Relaxed point defects in Hf6Pd16Si7 (Fm-3m)

Each is one defect in a periodic cell, named by the atoms that it adds and removes. Nearby atoms may have rearranged, and its site needn't be the most stable one. Unless it was free, the lattice is the bulk crystal's, which may come from another functional.

One interstitial C atom (CHf12Pd32Si14), relaxed in LDA with the lattice free:
59
Lattice="-5.9777 0 5.9777 5.9777 0 5.9777 0 11.9607 0" pbc="T T T"
Hf -0.005 2.277 0.021
Si -0.005 5.953 0.021
Hf -0.005 9.63 0.021
C -0.005 11.934 0.021
Pd -1.392 4.566 1.409
Pd 1.383 4.566 1.409
Pd -1.392 7.341 1.409
Pd 1.383 7.341 1.409
Pd -1.969 1.943 1.986
Pd 1.96 1.943 1.986
Pd -1.969 9.963 1.986
Pd 1.96 9.963 1.986
Hf -0.005 11.934 2.322
Si -0.005 2.951 3.011
Si -2.993 5.953 3.01
Si 2.984 5.953 3.01
Si -0.005 8.956 3.011
Si -2.993 11.934 3.01
Si 2.984 11.934 3.01
Hf -0.005 5.953 3.582
Pd -4.018 1.943 4.034
Pd 4.009 1.943 4.034
Pd -4.018 9.963 4.034
Pd 4.009 9.963 4.034
Pd -1.95 4.009 4.054
Pd 1.941 4.009 4.054
Pd -1.95 7.898 4.054
Pd 1.941 7.898 4.054
Pd -1.392 1.359 4.611
Pd 1.383 1.359 4.611
Pd -4.595 4.566 4.611
Pd 4.585 4.566 4.611
Pd -4.595 7.341 4.611
Pd 4.585 7.341 4.611
Pd -1.392 10.548 4.611
Pd 1.383 10.548 4.611
Si -2.992 2.951 5.999
Si 2.983 2.951 5.999
Hf -0.005 3.539 5.999
Hf -2.421 5.953 5.999
Hf 2.412 5.953 5.999
Hf -0.005 8.367 5.999
Si -2.992 8.956 5.999
Si 2.983 8.956 5.999
Hf -3.682 11.934 5.999
Si -0.005 11.934 5.999
Hf 3.673 11.934 5.999
Pd -1.392 1.359 7.387
Pd 1.383 1.359 7.387
Pd -1.392 10.548 7.387
Pd 1.383 10.548 7.387
Pd -1.95 4.009 7.944
Pd 1.941 4.009 7.944
Pd -1.95 7.898 7.944
Pd 1.941 7.898 7.944
Hf -0.005 5.953 8.415
Si -0.005 2.951 8.986
Si -0.005 8.956 8.986
Hf -0.005 11.934 9.676
